Relaxed structures: Pd3Zr on amorphous SiO2

The learned potential PET-MAD made the oxide and the electrode by melting and quenching. DFT then relaxed the atoms toward forces of 0.1 eV/Å.

A periodic stack of oxide and electrode (O68Pd54Si34Zr18), relaxed in r2SCAN:
174
Lattice="10.5 0 0 0 10.5 0 0 0 26.2507" pbc="T T T"
O 4.786 10.278 0.038
Si 1.899 7.476 0.112
O 1.469 5.907 0.185
O 8.004 3.538 0.314
O 6.115 8.038 0.293
O 8.516 9.266 0.449
Si 4.663 8.749 0.571
Si 2.424 2.726 0.77
O 6.114 1.803 1.105
Si 7.462 8.281 1.167
O 1.351 8.413 1.316
Si 7.493 2.556 1.531
O 8.29 6.899 1.524
O 1.657 1.594 1.618
O 3.015 3.837 1.787
O 8.598 1.43 1.959
O 4.39 8.814 2.168
O 6.946 8.805 2.613
O 10.117 9.719 2.743
O 7.102 3.46 2.833
Si 1.117 9.025 2.818
Si 8.438 6.588 3.089
Si 9.335 0.605 3.182
Si 1.579 1.338 3.221
Si 5.479 9.089 3.329
Si 3.135 3.849 3.401
O 2.033 10.275 3.36
O 0.055 1.534 3.735
O 9.34 5.329 3.711
O 5.642 0.124 3.754
O 4.683 3.898 3.819
O 6.961 6.431 3.776
O 1.569 7.772 3.766
O 2.337 5.162 3.892
O 2.507 2.445 3.959
O 9.278 7.645 4.063
Si 6.187 3.458 4.182
O 8.243 0.353 4.347
Si 2.047 6.53 4.703
O 5.042 8.314 4.65
Si 6.724 0.58 4.887
O 6.344 2.12 5.016
Si 9.727 6.347 4.984
Si 6.97 5.992 5.334
O 6.682 4.449 5.359
O 0.684 6.241 5.605
O 3.314 6.8 5.632
O 8.457 6.265 6.056
Si 4.555 7.77 6.151
O 6.035 6.83 6.347
O 6.47 10.396 6.312
Zr 5.308 0.049 7.935
Pd 3.037 1.81 7.905
Pd 2.037 9.664 7.943
Zr 7.485 7.186 8.108
Pd 4.222 8.258 8.401
Pd 9.941 8.94 8.519
Pd 1.69 7.032 8.608
Pd 1.387 4.34 8.685
Pd 4.108 4.637 8.703
Pd 7.036 4.452 8.774
Pd 9.633 5.995 8.763
Pd 0.551 1.043 9.152
Pd 5.395 2.301 9.268
Pd 9.569 3.336 9.652
Pd 6.621 9.165 9.781
Pd 5.715 6.561 9.942
Pd 3.208 0.266 10.156
Zr 2.572 2.869 10.29
Zr 8.843 0.221 10.364
Zr 1.27 8.864 10.537
Zr 3.13 6.098 10.651
Pd 8.871 7.739 10.693
Zr 7.757 5.299 11.015
Pd 7.407 2.562 11.124
Pd 0.074 5.558 11.249
Zr 5.561 0.589 11.37
Pd 4.184 8.498 11.402
Pd 4.938 4.035 11.527
Pd 0.918 1.148 11.891
Zr 9.911 3.126 12.283
Pd 7.293 8.969 12.472
Pd 2.211 4.396 12.552
Pd 10.201 9.295 12.648
Pd 3.461 1.872 12.696
Pd 5.516 6.522 12.675
Pd 1.779 7.135 12.748
Pd 8.512 0.877 13.086
Pd 2.484 9.829 13.176
Zr 9.051 7.027 13.452
Pd 6.062 2.194 13.556
Pd 7.401 4.672 13.584
Pd 5.196 9.871 13.798
Pd 10.454 4.997 14.092
Zr 4.542 4.53 14.223
Pd 1.577 2.853 14.653
Zr 0.403 0.521 14.835
Zr 3.668 7.878 14.767
Pd 6.608 7.477 14.898
Pd 8.741 2.841 15.027
Pd 0.955 8.426 15.026
Pd 8.818 9.175 15.219
Zr 3.748 1.214 15.273
Pd 2.201 5.693 15.349
Zr 7.072 0.57 15.502
Pd 6.026 3.099 16.159
Pd 9.871 6.653 16.181
Zr 7.466 5.37 16.281
Pd 3.467 3.604 16.603
Pd 4.784 6.066 16.567
Pd 5.248 9.137 16.619
Pd 2.601 9.803 16.732
Zr 0.011 3.911 16.801
Pd 9.56 0.927 17.096
Pd 1.616 1.704 17.225
Pd 7.732 8.075 17.448
Pd 1.749 7.38 17.458
Pd 4.61 1.19 17.598
Pd 8.163 3.126 17.821
Zr 10.18 8.855 17.8
Pd 7.145 0.262 17.957
Pd 1.795 4.877 18.21
Pd 8.981 5.681 18.456
O 3.006 9.769 20.016
O 4.346 4.618 20.12
O 3.063 2.119 20.156
O 4.672 7.389 20.248
O 7.59 0.464 20.307
O 9.71 9.193 20.348
O 5.544 2.34 20.741
Si 4.222 8.899 20.706
Si 2.664 0.686 20.801
Si 4.134 3.16 20.837
O 5.331 10.105 20.783
O 1.054 0.643 20.975
Si 6.224 0.933 21.093
Si 4.6 5.95 21.056
Si 8.319 9.774 21.136
Si 0.127 9.979 21.55
O 7.267 8.764 21.853
O 5.913 5.551 21.992
O 3.32 5.991 22.075
O 3.711 8.619 22.228
O 9.269 0.022 22.259
O 3.416 0.668 22.271
O 3.595 3.455 22.357
O 6.818 1.112 22.594
O 0.884 9.032 22.601
Si 3.286 4.821 23.21
Si 3.811 9.891 23.221
Si 6.618 8.713 23.382
Si 5.966 5.737 23.643
O 5.383 9.78 23.696
O 5.92 7.336 23.751
O 8.099 3.009 23.95
O 1.877 4.858 23.999
Si 7.174 1.689 24.055
O 4.576 5.077 24.198
Si 1.132 9.244 24.198
O 7.967 8.835 24.253
O 2.625 9.909 24.345
O 7.237 5.269 24.548
O 5.747 1.889 24.791
O 1.2 7.835 24.943
O 10.368 10.018 24.873
O 8.037 0.75 25.048
Si 8.33 4.163 25.077
O 9.855 4.768 25.067
Si 8.784 9.846 25.209
Si 0.973 4.766 25.36
O 1.332 3.344 26.019
Si 5.088 1.374 26.181
O 3.661 2.108 26.209
O 3.496 7.807 26.209

A periodic stack of oxide and electrode (O68Pd54Si34Zr18), relaxed in r2SCAN:
174
Lattice="10.5 0 0 0 10.5 0 0 0 27.0475" pbc="T T T"
O 1.241 6.393 0.048
O 3.387 0.462 0.192
O 2.471 4.078 0.734
O 5.028 9.029 0.992
O 9.799 8.03 1.144
Si 6.428 8.25 1.124
Si 0.292 6.762 1.32
O 7.58 9.336 1.422
Si 3.982 10.17 1.439
O 9.964 5.375 1.512
O 9.808 0.072 2.002
O 1.438 1.823 1.966
Si 2.189 3.278 2.139
Si 9.046 9.146 2.071
O 2.728 9.362 2.084
O 6.286 7.154 2.345
O 4.717 0.778 2.371
O 9.623 2.786 2.44
Si 10.493 1.401 2.627
O 1.188 7.222 2.611
Si 10.107 4.316 2.736
O 3.533 3.006 2.99
O 3.72 7.032 2.987
Si 2.475 8.082 3.041
O 1.203 4.193 3.051
Si 5.187 7.445 3.494
Si 4.314 1.728 3.609
O 8.785 8.59 3.58
O 9.339 5.089 3.896
O 5.231 9.079 3.861
O 0.251 0.965 4.184
O 5.558 2.367 4.44
O 2.376 8.732 4.529
O 3.459 0.802 4.628
O 8.271 2.413 4.696
O 6.989 4.672 5.022
O 5.469 7.081 5.081
Si 6.811 3.037 5.154
Si 8.507 5.296 5.242
Si 8.565 8.491 5.19
Si 5.574 8.706 5.438
Si 2.932 9.987 5.4
O 8.577 6.891 5.6
Si 0.113 0.339 5.674
O 7.116 9.081 5.742
O 9.713 9.483 5.773
O 1.622 10.497 6.22
Si 8.813 2.664 6.26
O 9.257 4.263 6.318
O 4.272 9.362 6.288
O 9.923 1.539 6.583
O 7.204 2.662 6.756
Pd 10.13 5.622 8.282
Pd 1.272 8.343 8.636
Pd 2.569 5.97 8.685
Pd 10.224 0.211 8.809
Zr 3.97 9.001 8.818
Pd 5.235 0.83 9.235
Pd 2.407 0.917 9.235
Pd 7.049 3.081 9.264
Pd 4.372 3.624 9.495
Zr 7.755 6.181 9.459
Pd 5.059 6.371 9.571
Pd 1.587 3.727 9.683
Pd 6.46 8.779 9.698
Pd 9.297 8.397 9.78
Zr 8.183 0.87 10.255
Pd 9.291 4.087 10.413
Zr 0.568 6.223 10.505
Pd 2.846 7.57 10.866
Pd 0.293 1.755 10.989
Zr 1.137 9.73 10.983
Pd 4.073 10.06 11.322
Zr 3.191 2.308 11.391
Pd 5.96 2.095 11.55
Pd 6.552 4.851 11.463
Pd 3.563 5.012 11.761
Pd 7.895 7.351 11.778
Zr 5.267 7.526 12.011
Pd 6.766 9.964 12.139
Pd 0.78 4.057 12.363
Pd 9.428 0.03 12.637
Pd 8.45 2.685 12.578
Pd 10.299 7.915 12.621
Pd 1.865 0.688 13.197
Zr 8.998 5.182 13.161
Pd 2.907 8.648 13.401
Pd 4.46 1.159 13.626
Zr 5.662 3.678 13.75
Zr 1.601 6.343 13.729
Pd 2.79 3.472 14.04
Pd 6.871 6.537 14.161
Pd 7.074 1.058 14.322
Zr 10.425 1.97 14.331
Pd 4.22 6.055 14.267
Zr 8.126 9.03 14.529
Pd 5.378 9.283 14.453
Pd 0.504 9.388 14.817
Pd 8.216 3.356 15.309
Pd 9.636 6.926 15.282
Pd 0.377 4.44 15.355
Zr 2.991 10.423 15.802
Pd 2.502 7.613 15.941
Pd 4.635 2.452 15.97
Pd 9.159 0.513 16.217
Pd 6.014 4.908 16.158
Zr 3.145 4.83 16.446
Pd 1.874 2.43 16.483
Zr 5.319 7.567 16.451
Zr 6.399 0.591 16.904
Pd 8.683 5.324 17.167
Zr 0.099 8.589 17.253
Pd 7.921 8.583 17.323
Pd 0.855 6.029 17.527
Zr 9.768 2.981 17.675
Pd 0.788 0.541 17.91
Pd 7.133 3.009 17.876
Pd 3.87 0.974 18.092
Pd 2.658 9.076 18.199
Pd 4.544 3.87 18.324
Pd 3.633 6.566 18.305
Pd 6.457 6.426 18.413
Pd 5.447 9.201 18.493
Pd 8.312 0.624 18.697
O 10.498 3.312 19.788
O 2.323 2.242 20.667
O 4.827 1.059 20.874
Si 0.736 2.206 20.873
O 5.94 5.827 20.928
O 0.134 0.717 21.03
Si 10.026 4.3 21.101
O 8.419 4.372 21.095
O 10.39 8.434 21.073
Si 3.776 2.259 21.351
O 4.436 3.716 21.355
O 0.108 5.785 21.418
Si 7.385 5.497 21.661
O 8.257 6.848 21.794
Si 9.857 7.143 21.923
Si 0.05 9.85 21.898
O 0.259 3.219 22.089
Si 5.126 4.968 22.1
Si 4.755 0.409 22.388
O 4.034 9.465 22.515
O 1.395 9.733 22.798
O 9.188 9.871 22.815
O 3.691 1.605 22.867
O 6.564 4.768 22.916
O 4.003 5.62 23.035
O 6.121 0.483 23.249
O 10.039 7.557 23.517
Si 2.752 9.223 23.508
O 2.672 7.663 23.93
Si 9.08 8.788 24.051
O 10.252 1.777 24.322
O 7.652 8.078 24.337
Si 3.708 6.493 24.369
O 5.117 7.184 24.795
O 3.041 10.078 24.838
Si 6.219 0.603 24.876
O 7.695 1.171 25.281
Si 6.362 8.064 25.322
O 9.502 9.756 25.308
Si 9.306 0.893 25.374
O 4.924 1.449 25.39
O 2.22 1.967 25.511
O 3.058 5.519 25.507
O 5.983 9.626 25.492
Si 0.669 2.415 25.564
Si 3.407 0.89 25.701
O 0.784 4.031 25.79
Si 1.895 4.997 26.537
O 10.147 1.603 26.629
O 6.743 7.484 26.787

A periodic stack of oxide and electrode (O68Pd54Si34Zr18), relaxed in r2SCAN:
174
Lattice="10.5 0 0 0 10.5 0 0 0 27.1004" pbc="T T T"
O 10.284 1.652 0.121
Si 1.966 4.98 0.255
Si 0.527 9.134 0.441
O 0.406 5.127 0.738
Si 9.797 6.325 0.78
O 0.081 7.709 1.004
O 2.85 4.172 1.371
O 5.237 8.014 1.401
Si 2.987 2.537 1.481
Si 0.199 1.279 1.653
O 0.515 10.185 1.665
O 8.705 6.257 1.977
O 1.551 2.051 2.055
O 4.143 1.914 2.432
O 9.468 1.636 2.644
O 5.849 10.338 2.576
Si 5.68 8.721 2.79
O 7.13 8.085 3.242
Si 5.187 1.1 3.39
Si 8.257 6.91 3.395
O 4.413 8.484 3.844
O 6.172 2.185 4.054
Si 9.411 2.12 4.194
O 9.293 3.75 4.234
O 9.651 7.282 4.208
O 7.544 5.736 4.269
O 2.135 10.198 4.272
O 4.563 0.342 4.705
O 0.352 1.712 4.769
O 3.435 4.221 4.779
Si 3.567 9.555 4.761
O 8.241 1.54 5.144
Si 8.422 4.733 5.168
O 1.324 5.802 5.247
Si 1.506 0.791 5.341
Si 10.489 6.708 5.512
Si 6.675 2.24 5.659
O 2.704 1.746 5.828
Si 3.614 3.052 5.948
Si 2.737 5.267 5.853
O 7.45 3.797 6.102
O 9.394 5.627 6.149
O 5.146 2.726 6.274
O 3.119 9.002 6.263
O 0.483 7.933 6.427
O 3.638 6.425 6.476
O 0.923 10.473 6.606
O 2.77 4.036 7.021
Si 1.479 9.046 7.166
Pd 7.519 0.939 7.424
Zr 3.937 7.675 7.997
Zr 7.905 3.506 8.272
Pd 5.242 10.065 8.296
Pd 8.541 6.39 8.784
Pd 3.509 3.704 9.142
Pd 6.112 7.394 9.444
Pd 1.96 8.845 9.426
Pd 6.109 1.911 9.494
Pd 6.194 4.698 9.563
Pd 8.971 1.387 9.839
Pd 1.11 1.923 10.004
Pd 0.627 6.474 9.97
Pd 9.61 8.867 10.072
Zr 7.133 9.782 10.077
Pd 9.595 4.182 10.173
Zr 3.624 0.985 10.284
Pd 3.498 6.429 10.29
Pd 4.386 9.004 10.837
Zr 1.852 4.364 10.993
Zr 8.394 6.378 11.3
Pd 4.691 3.263 11.473
Zr 7.499 2.851 11.727
Pd 5.738 5.982 11.847
Zr 0.739 10.33 11.826
Pd 5.758 0.654 12.095
Pd 1.78 7.816 12.104
Pd 8.596 0.255 12.379
Pd 10.176 2.729 12.416
Pd 6.748 8.552 12.424
Pd 2.312 2.15 12.514
Pd 9.509 8.173 12.791
Pd 0.212 5.645 12.85
Pd 3.226 10.12 13.081
Pd 3.279 4.799 13.3
Zr 4.208 7.536 13.257
Pd 6.176 4.08 13.655
Pd 7.49 6.545 14.07
Zr 4.497 2.102 14.18
Pd 7.25 1.585 14.323
Pd 8.816 4.019 14.439
Pd 0.797 9.195 14.533
Pd 5.551 9.923 14.588
Zr 9.835 1.209 14.732
Zr 1.05 3.924 14.771
Pd 2.031 1.149 15.025
Pd 2.18 6.63 15.036
Pd 8.308 9.456 14.952
Pd 5.038 5.794 15.306
Zr 9.858 6.844 15.374
Zr 3.208 9.329 15.911
Pd 3.364 3.787 16.016
Zr 6.27 7.918 16.193
Pd 6.446 3.168 16.345
Pd 7.625 5.604 16.615
Pd 4.286 1.343 16.786
Pd 10.286 10.384 16.862
Pd 9.65 3.947 16.999
Zr 7.077 0.647 17.096
Pd 1.183 2.37 17.159
Pd 0.982 7.931 17.298
Pd 3.685 7.152 17.407
Pd 1.43 5.281 17.457
Pd 8.736 8.168 17.47
Pd 2.263 10.397 17.948
Zr 5.107 4.952 17.974
Pd 5.132 9.55 18.105
O 8.393 0.483 18.602
Pd 3.222 3.415 18.666
Zr 9.577 5.903 18.688
Pd 6.399 7.133 18.713
Pd 7.502 4.159 18.869
Pd 5.639 2.161 18.965
Si 8.671 0.598 20.177
O 9.4 2.056 20.425
O 9.704 9.881 20.605
O 9.967 7.078 20.83
Si 5.79 1.113 21.039
O 10.399 4.516 20.98
O 7.358 0.519 21.113
O 4.825 10.242 21.166
Si 9.776 3.074 21.587
Si 9.736 8.601 21.575
Si 0.047 5.895 21.865
O 1.536 6.328 22.31
O 3.143 8.454 22.333
O 8.293 8.466 22.251
Si 4.422 9.435 22.509
O 5.586 1.825 22.552
O 0.378 2.389 22.57
O 8.529 3.525 22.554
O 0.484 8.66 22.622
Si 1.834 7.796 22.999
O 5.702 8.525 22.962
O 9.607 5.782 23.173
Si 7.239 8.61 23.456
O 4.02 0.047 23.639
Si 8.898 4.465 23.848
Si 4.828 1.446 23.929
Si 0.211 2.269 24.187
O 7.463 9.996 24.245
O 3.933 2.682 24.491
O 7.573 7.429 24.48
O 9.724 1.08 24.631
O 2.021 7.617 24.597
O 10.037 3.671 24.688
O 7.672 4.896 24.8
O 1.585 1.896 24.903
O 5.729 1.128 25.239
Si 6.83 0.042 25.637
Si 2.778 2.7 25.623
Si 7.637 6.316 25.619
O 2.189 4.17 25.961
O 4.25 7.996 25.973
Si 2.669 7.757 26.082
Si 9.499 0.68 26.181
O 9.984 9.65 26.41
O 7.937 0.815 26.508
O 9.008 6.362 26.471
O 6.376 9.287 26.536
O 6.38 6.583 26.603
Si 5.557 7.958 26.918
O 1.986 9.004 26.855
O 3.209 2.019 27.041
O 2.489 6.462 27.026

A periodic stack of oxide and electrode (O68Pd54Si34Zr18), relaxed in r2SCAN:
174
Lattice="10.5 0 0 0 10.5 0 0 0 26.5069" pbc="T T T"
Si 0.71 2.634 0.09
O 2.748 9.082 0.09
Si 6.71 4.429 0.235
O 5.376 5.333 0.302
O 9.842 3.198 0.755
O 8.025 5.159 0.835
Si 3.896 5.763 0.789
O 7.44 9.155 0.936
O 1.916 2.622 1.132
O 6.513 3.098 1.137
O 0.058 5.65 1.389
Si 9.37 4.555 1.5
O 3.907 7.204 1.534
Si 2.833 8.417 1.581
O 3.339 4.691 1.855
O 1.39 7.846 2.029
O 4.29 2.242 2.132
Si 2.964 3.165 2.225
O 9.261 7.717 2.328
Si 8.355 9.047 2.257
Si 0.16 6.902 2.423
O 9.345 10.319 2.35
Si 5.797 2.675 2.522
O 3.291 9.542 2.633
O 9.135 4.303 3.095
O 6.667 1.512 3.25
O 0.246 1.724 3.393
O 7.354 9.166 3.525
O 5.676 3.9 3.609
Si 9.912 0.391 3.743
O 2.367 3.131 3.731
O 6.757 6.624 3.841
O 0.298 6.193 3.891
Si 3.725 9.667 4.186
Si 9.885 4.937 4.401
Si 6.459 8.153 4.376
O 4.131 0.699 4.502
Si 1.12 2.484 4.537
O 4.947 8.632 4.452
O 0.247 9.794 4.562
O 8.747 0.796 4.783
Si 7.305 1.427 4.76
O 0.238 3.751 5.135
Si 5.962 3.753 5.207
O 2.58 9.32 5.246
O 7.382 2.955 5.327
O 8.764 5.553 5.412
Si 7.29 6.194 5.351
O 1.479 1.343 5.641
O 6.318 0.649 5.789
Si 1.259 10.141 5.841
Si 4.776 1.211 5.905
O 4.811 2.846 5.894
O 6.182 5.168 5.948
O 7.077 7.753 5.888
O 4.033 0.681 7.2
Pd 9.342 3.305 7.695
Pd 3.348 7.398 7.778
Pd 1.208 9.085 7.958
Pd 5.91 8.378 8.081
Pd 8.507 9.688 8.428
Pd 3.914 4.785 8.532
Pd 0.136 1.007 8.576
Pd 1.359 5.779 8.712
Zr 3.811 9.835 8.654
Pd 6.559 5.438 8.823
Pd 9.174 5.964 8.97
Pd 2.581 2.257 9.054
Pd 5.301 2.566 9.443
Zr 0.325 3.664 9.67
Pd 6.22 0.016 9.943
Pd 7.913 3.341 9.9
Zr 10.038 8.339 9.987
Zr 4.749 6.737 10.06
Pd 2.197 7.707 10.316
Pd 7.285 7.988 10.26
Zr 8.867 1.007 10.364
Pd 1.897 10.339 10.412
Pd 2.854 4.238 10.921
Zr 3.918 1.587 11.393
Pd 5.602 4.506 11.4
Zr 8.076 5.515 11.369
Pd 0.43 5.882 11.376
Pd 1.086 2.03 11.626
Pd 4.213 9.132 11.696
Pd 6.656 1.96 11.924
Pd 8.911 7.84 12.409
Pd 10.051 10.351 12.359
Pd 9.53 3.546 12.527
Pd 3.372 6.41 12.541
Zr 6.956 9.742 12.482
Pd 6.075 7.087 12.649
Zr 1.249 8.043 13.011
Pd 2.286 10.474 13.16
Zr 1.725 4.234 13.272
Pd 4.411 3.187 13.565
Pd 4.929 0.503 13.746
Pd 7.119 4.219 13.836
Pd 8.349 1.436 13.987
Pd 10.021 5.958 14.01
Pd 0.505 1.791 14.346
Zr 4.241 8.364 14.592
Pd 4.843 5.625 14.697
Pd 9.483 8.952 14.752
Zr 7.51 6.75 15.01
Pd 2.186 6.387 15.083
Pd 6.766 9.559 15.224
Zr 2.897 1.18 15.517
Zr 6.277 2.052 15.55
Zr 9.414 3.832 15.477
Pd 1.719 9.26 15.604
Pd 2.728 3.747 15.729
Zr 9.398 0.493 16.473
Zr 0.03 7.218 16.535
Pd 6.458 4.553 16.584
Pd 4.513 9.926 16.777
Pd 5.66 7.438 16.878
Pd 0.695 2.445 17.084
Zr 4.027 5.36 17.347
Pd 8.198 8.467 17.29
Pd 4.526 2.345 17.445
Pd 1.172 5.098 17.472
Pd 8.653 5.712 17.497
Pd 2.759 7.663 17.518
Pd 6.948 0.485 17.606
Pd 8.307 2.841 17.609
Pd 2.396 0.514 17.955
Pd 0.303 9.39 18.03
O 4.203 4.573 19.465
O 1.884 2.732 20.395
O 6.782 3.545 20.412
Si 2.975 3.981 20.537
O 9.583 3.755 20.588
Si 5.427 4.415 20.696
O 1.712 5.009 20.855
Si 0.664 3.707 21.05
Si 8.18 3.104 21.201
O 5.832 5.89 21.202
O 8.446 1.5 21.252
O 7.923 7.514 21.341
O 9.871 9.676 21.295
O 4.223 3.735 21.608
Si 8.965 8.519 22.068
Si 9.106 0.371 22.197
Si 6.691 6.851 22.192
O 0.538 3.33 22.62
O 7.836 3.523 22.717
O 5.815 8.053 22.833
O 8.096 9.726 22.819
O 9.827 7.625 23.109
O 7.28 5.974 23.413
O 9.908 1.003 23.468
O 1.558 5.393 23.721
Si 7.914 4.58 23.934
Si 0.492 4.209 23.97
O 4.061 9.767 24.138
Si 5.431 8.829 24.198
O 9.485 4.733 24.269
O 2.405 7.761 24.266
Si 10.027 7.957 24.694
O 0.261 9.398 24.786
Si 1.847 6.408 24.929
Si 10.116 0.361 24.969
O 6.526 9.685 24.968
O 7.055 4.061 25.195
Si 3.366 8.685 25.161
O 1.056 3.513 25.292
O 4.769 7.81 25.308
O 8.577 8.079 25.39
O 0.387 6.858 25.492
O 8.7 0.23 25.725
Si 7.793 9.41 25.893
O 0.558 1.162 25.973
O 2.829 5.834 26.065

A periodic stack of oxide and electrode (O68Pd54Si34Zr18), relaxed in r2SCAN:
174
Lattice="10.5 0 0 0 10.5 0 0 0 27.0055" pbc="T T T"
Si 0.893 7.018 0.096
O 1.437 2.733 0.302
Si 0.539 4.103 0.403
O 4.822 8.979 0.494
O 7.067 0.508 0.6
O 0.972 0.12 0.689
O 1.179 5.544 0.708
O 0.464 8.043 1.263
Si 5.842 6.162 1.379
O 9.857 3.967 1.523
O 7.093 7.266 1.52
O 4.36 6.758 1.672
Si 4.157 8.376 1.826
Si 1.154 9.411 1.769
O 2.693 9.002 2.005
Si 7.543 0.748 2.123
O 9.142 0.947 2.125
O 6.886 2.175 2.666
O 6.439 5.335 2.697
Si 7.563 6.551 2.942
Si 9.83 4.567 3.039
O 9.075 6.01 3.053
O 7.26 9.973 3.102
O 0.808 1.969 3.209
O 4.947 8.785 3.157
O 0.459 9.874 3.156
Si 10.204 0.796 3.337
O 0.881 4.571 3.576
Si 6.316 8.96 3.973
O 9.043 3.604 4.062
O 7.187 7.581 4.134
Si 6.3 2.383 4.153
Si 1.234 3.128 4.27
O 5.643 0.932 4.375
O 2.766 2.862 4.551
O 9.436 1.007 4.752
O 5.174 3.356 4.792
O 7.442 2.551 5.343
Si 9.267 2.541 5.359
O 5.801 9.291 5.52
O 0.368 2.976 5.638
Si 3.903 2.751 5.66
Si 5.471 0.343 5.874
O 4.098 1.182 6.247
O 6.61 0.823 6.93
O 3.557 3.648 6.937
Si 7.184 2.383 7.121
O 8.912 2.453 7.056
Pd 6.978 4.811 7.453
Pd 9.34 6.357 7.789
Pd 1.099 4.774 8.046
Pd 7.001 7.58 8.119
Zr 9.087 3.967 8.682
Zr 3.585 3.557 8.912
Pd 3.075 6.426 8.909
Pd 2.817 0.94 9.066
Pd 6.288 2.875 9.254
Pd 9.125 8.693 9.321
Pd 5.534 5.621 9.489
Pd 4.957 8.389 9.489
Pd 6.94 10.452 9.454
Pd 0.844 2.627 9.698
Zr 0.575 6.783 9.775
Pd 2.354 8.898 9.845
Pd 0.247 0.092 10.338
Pd 8.771 2.099 10.573
Zr 7.352 7.048 10.681
Zr 4.614 0.138 10.777
Pd 2.078 4.657 11.02
Pd 9.929 4.822 11.241
Pd 4.705 3.992 11.443
Pd 7.336 4.464 11.39
Zr 3.841 6.733 11.496
Pd 6.354 1.745 11.653
Pd 2.849 1.915 11.654
Pd 9.666 7.703 11.837
Zr 8.379 10.126 11.759
Zr 1.614 9.521 12.32
Zr 0.295 2.229 12.354
Pd 5.404 8.623 12.421
Pd 1.437 6.789 12.657
Pd 8.225 2.653 13.416
Pd 5.872 5.934 13.415
Pd 3.829 0.038 13.567
Pd 3.309 4.897 13.639
Pd 7.681 8.056 13.577
Pd 0.65 4.481 13.669
Zr 8.667 5.463 13.661
Zr 5.235 2.807 13.826
Pd 6.71 0.251 13.873
Pd 9.85 0.49 14.139
Pd 2.288 2.193 14.278
Pd 3.396 7.821 14.254
Pd 10.382 8.366 14.331
Pd 7.055 3.966 15.524
Zr 5.529 8.932 15.484
Zr 1.825 10.358 15.527
Pd 10.01 3.045 15.564
Pd 7.326 6.608 15.84
Zr 1.307 6.78 15.793
Pd 4.785 1.24 15.871
Pd 1.998 4.26 15.947
Zr 4.642 5.524 15.925
Pd 8.33 9.324 15.88
Zr 7.698 1.403 16.062
Pd 10.255 0.687 17.146
Pd 2.946 8.633 17.132
Pd 9.76 5.522 17.293
Pd 0.05 8.472 17.331
Pd 4.027 3.423 17.442
Pd 2.794 0.902 17.702
Pd 2.842 5.96 17.84
Pd 5.27 7.362 17.777
Zr 0.991 2.92 17.85
Pd 8.692 3.028 17.942
Pd 6.403 4.869 17.899
Pd 5.387 9.987 17.873
Pd 6.169 2.034 18.091
Zr 7.913 7.649 18.117
Pd 7.996 10.323 18.411
Si 0.026 5.444 19.48
O 7.388 6.583 19.706
O 0.937 3.87 19.841
O 0.982 6.761 19.886
O 9.411 5.246 20.695
O 2.06 1.56 20.99
Si 7.975 5.95 21.062
O 2.052 9.177 21.058
Si 1.115 2.917 21.217
Si 1.553 7.585 21.195
O 10.138 2.164 21.37
O 9.229 9.639 21.406
O 2.729 6.56 21.691
O 6.914 4.95 21.776
Si 1.953 0.134 21.853
Si 9.627 0.673 21.953
O 8.233 7.205 22.042
O 0.317 7.633 22.227
O 1.804 4.009 22.27
Si 9.353 8.304 22.391
O 8.212 1.012 22.631
O 4.371 4.622 22.608
O 0.527 0.224 22.662
Si 2.867 5.252 22.67
Si 5.954 4.405 22.97
O 2.997 0.278 23.08
O 6.337 2.829 23.221
Si 7.644 2.023 23.74
O 9.127 8.584 23.961
O 8.884 3.042 24.059
O 2.597 5.978 24.129
O 6.253 5.18 24.347
O 2.064 8.735 24.323
Si 2.52 10.305 24.57
Si 2.821 7.397 24.91
O 7.427 1.196 25.114
O 4.398 7.778 25.06
O 1.456 0.824 25.271
Si 8.941 7.983 25.459
O 6.308 9.485 25.47
O 3.807 10.31 25.536
Si 9.195 3.276 25.629
O 7.809 6.82 25.595
Si 7.01 5.413 25.749
O 10.429 4.274 25.902
O 10.282 7.218 25.949
Si 4.827 9.109 25.901
Si 7.435 10.428 26.14
O 7.887 4.094 26.166
O 9.735 1.855 26.315
O 8.68 9.378 26.286
O 2.327 7.347 26.445
Si 0.783 1.357 26.664
O 5.889 5.506 26.924
